Relaxed structures: Pcca BiGaO3(010) on P63/mmc WS2(0001)

1 cell of BiGaO3(010) on 6 of WS2(0001), with [100] along [1-100]; the film is strained by +1.3% and −3.8% in the plane and +1.5% along its normal. The learned potential PET-MAD placed the film on the substrate, for up to three pairs of terminations. DFT then relaxed up to 6 Å on each side of the interface, with the rest of the substrate held and the rest of the film rigid, and the same atoms of each slab alone.

The interface (16 Bi, 16 Ga, 48 O, 48 S and 24 W atoms), relaxed in r2SCAN+rVV10:
152
Lattice="0 5.4861 0 -9.5022 0 0 0 0 60.48" pbc="T T F"
S -7.917 0.913 7.785
S -4.75 0.913 7.785
S -1.582 0.913 7.785
S -9.501 3.656 7.785
S -6.334 3.656 7.785
S -3.166 3.656 7.785
W -6.335 1.827 9.347
W -3.168 1.827 9.347
W -0.001 1.827 9.347
W -7.919 4.57 9.347
W -4.752 4.57 9.347
W -1.584 4.57 9.347
S -7.918 0.914 10.909
S -4.751 0.914 10.909
S -1.584 0.914 10.909
S -6.335 3.657 10.909
S -3.167 3.657 10.909
S 0 3.657 10.909
S -6.335 1.829 13.962
S -3.167 1.829 13.962
S 0 1.829 13.962
S -7.918 4.572 13.962
S -4.751 4.572 13.962
S -1.584 4.572 13.962
W -7.918 0.914 15.524
W -4.751 0.914 15.524
W -1.584 0.914 15.524
W -6.335 3.657 15.524
W -3.167 3.657 15.524
W 0 3.657 15.524
S -6.335 1.829 17.086
S -3.167 1.829 17.086
S 0 1.829 17.086
S -7.918 4.572 17.086
S -4.751 4.572 17.086
S -1.584 4.572 17.086
S -7.918 0.914 20.172
S -4.751 0.914 20.172
S -1.584 0.914 20.172
S -6.335 3.657 20.172
S -3.167 3.657 20.172
S 0 3.657 20.172
W -6.335 1.829 21.733
W -3.167 1.829 21.733
W 0 1.829 21.733
W -7.918 4.572 21.733
W -4.751 4.572 21.733
W -1.584 4.572 21.733
S -7.918 0.914 23.295
S -4.751 0.914 23.295
S -1.584 0.914 23.295
S -6.335 3.657 23.295
S -3.167 3.657 23.295
S 0 3.657 23.295
S -9.489 1.845 26.373
S -6.325 1.841 26.376
S -3.159 1.847 26.372
S -7.907 4.589 26.373
S -4.743 4.591 26.371
S -1.573 4.592 26.368
W -7.908 0.93 27.941
W -4.742 0.931 27.939
W -1.573 0.931 27.934
W -9.494 3.676 27.932
W -6.324 3.67 27.934
W -3.156 3.681 27.931
S -6.324 1.845 29.511
S -9.498 1.851 29.496
S -3.152 1.859 29.488
S -7.907 4.578 29.493
S -4.743 4.583 29.497
S -1.572 4.591 29.504
Bi -8.498 0.528 32.622
Bi -3.749 0.516 32.629
O -0.813 1.225 33.286
O -4.09 2.421 33.325
O -8.842 4.112 33.322
O -5.566 5.301 33.288
O -7.541 1.555 34.254
O -2.792 4.979 34.262
Ga -8.276 3.231 34.796
Ga -3.527 3.301 34.801
Ga -6.198 0.368 34.896
Ga -1.442 0.68 34.898
O -2.422 2.069 35.65
O -7.177 4.466 35.649
O -5.387 1.37 36.203
O -9.173 2.415 36.21
O -4.417 4.113 36.223
O -0.642 5.166 36.214
Bi -8.54 0.533 37.433
Bi -3.796 0.514 37.433
Bi -5.998 3.249 37.436
Bi -1.24 3.28 37.435
O -0.618 1.377 38.633
O -4.356 2.414 38.631
O -9.08 4.106 38.609
O -5.396 5.167 38.613
O -7.236 1.895 39.303
O -2.488 4.64 39.3
Ga -6.207 0.523 40.041
Ga -1.456 0.526 40.042
Ga -8.271 3.264 40.039
Ga -3.519 3.267 40.04
O -2.489 1.897 40.781
O -7.24 4.637 40.784
O -5.368 1.375 41.448
O -9.11 2.414 41.447
O -4.334 4.109 41.466
O -0.649 5.171 41.473
Bi -5.965 3.262 42.647
Bi -1.213 3.26 42.648
Bi -8.515 0.527 42.65
Bi -3.765 0.527 42.652
O -4.356 2.414 43.849
O -9.08 4.106 43.828
O -5.396 5.167 43.831
O -0.618 1.377 43.852
O -7.236 1.895 44.521
O -2.488 4.64 44.518
Ga -6.207 0.523 45.26
Ga -1.456 0.526 45.261
Ga -8.271 3.264 45.257
Ga -3.519 3.267 45.259
O -2.489 1.897 46
O -7.24 4.637 46.002
O -5.368 1.375 46.667
O -9.11 2.414 46.665
O -4.334 4.109 46.684
O -0.649 5.171 46.691
Bi -8.486 0.511 47.869
Bi -3.727 0.535 47.867
Bi -5.931 3.272 47.861
Bi -1.188 3.256 47.862
O -0.579 1.358 49.077
O -4.32 2.428 49.089
O -9.07 4.103 49.08
O -5.337 5.179 49.061
O -7.322 1.711 49.657
O -2.571 4.821 49.664
Ga -8.276 3.119 50.413
Ga -3.522 3.41 50.421
Ga -6.207 0.481 50.506
Ga -1.455 0.562 50.514
O -2.173 2.242 51.076
O -6.921 4.286 51.065
O -5.631 1.375 51.967
O -8.917 2.559 52.013
O -4.168 3.975 52.018
O -0.879 5.159 51.977
Bi -5.966 3.26 52.704
Bi -1.21 3.27 52.709

The strained slab of Pcca BiGaO3(010) alone (16 Bi, 16 Ga and 48 O atoms), relaxed in r2SCAN+rVV10:
80
Lattice="0 5.4861 0 -9.5022 0 0 0 0 33.6" pbc="T T F"
Bi -8.508 0.524 6.754
Bi -3.748 0.537 6.758
O -0.799 1.238 7.441
O -5.545 5.308 7.437
O -4.083 2.422 7.484
O -8.841 4.126 7.483
O -7.538 1.554 8.372
O -2.788 4.995 8.383
Ga -8.265 3.229 8.943
Ga -3.515 3.317 8.948
Ga -6.194 0.376 9.037
Ga -1.441 0.686 9.045
O -2.409 2.082 9.796
O -7.16 4.465 9.79
O -5.393 1.372 10.354
O -9.154 2.421 10.364
O -4.398 4.118 10.377
O -0.645 5.175 10.366
Bi -8.535 0.536 11.588
Bi -3.792 0.523 11.587
Bi -5.989 3.256 11.586
Bi -1.232 3.285 11.586
O -0.609 1.382 12.784
O -4.347 2.42 12.782
O -9.072 4.112 12.76
O -5.388 5.172 12.764
O -7.228 1.9 13.454
O -2.479 4.646 13.451
Ga -6.198 0.528 14.192
Ga -1.447 0.532 14.193
Ga -8.262 3.269 14.19
Ga -3.511 3.272 14.191
O -2.48 1.902 14.932
O -7.231 4.642 14.935
O -5.36 1.381 15.599
O -9.102 2.42 15.598
O -4.326 4.114 15.617
O -0.641 5.177 15.624
Bi -8.507 0.532 16.802
Bi -3.756 0.532 16.803
Bi -5.956 3.267 16.798
Bi -1.205 3.266 16.799
O -0.609 1.382 18.003
O -4.347 2.42 18.001
O -9.072 4.112 17.979
O -5.388 5.172 17.983
O -7.228 1.9 18.672
O -2.479 4.646 18.669
Ga -6.198 0.528 19.411
Ga -1.447 0.532 19.412
Ga -8.262 3.269 19.408
Ga -3.511 3.272 19.41
O -2.48 1.902 20.151
O -7.231 4.642 20.153
O -5.36 1.381 20.818
O -9.102 2.42 20.817
O -4.326 4.114 20.835
O -0.641 5.177 20.843
Bi -8.478 0.517 22.021
Bi -3.719 0.541 22.019
Bi -5.923 3.277 22.012
Bi -1.18 3.261 22.013
O -0.57 1.364 23.228
O -4.312 2.433 23.241
O -9.062 4.108 23.231
O -5.328 5.184 23.212
O -7.314 1.716 23.808
O -2.562 4.826 23.815
Ga -8.268 3.124 24.564
Ga -3.514 3.416 24.572
Ga -6.198 0.486 24.657
Ga -1.447 0.568 24.665
O -2.164 2.248 25.227
O -6.913 4.291 25.216
O -5.623 1.38 26.118
O -0.871 5.164 26.128
O -8.908 2.564 26.165
O -4.16 3.98 26.169
Bi -5.957 3.265 26.855
Bi -1.201 3.275 26.86
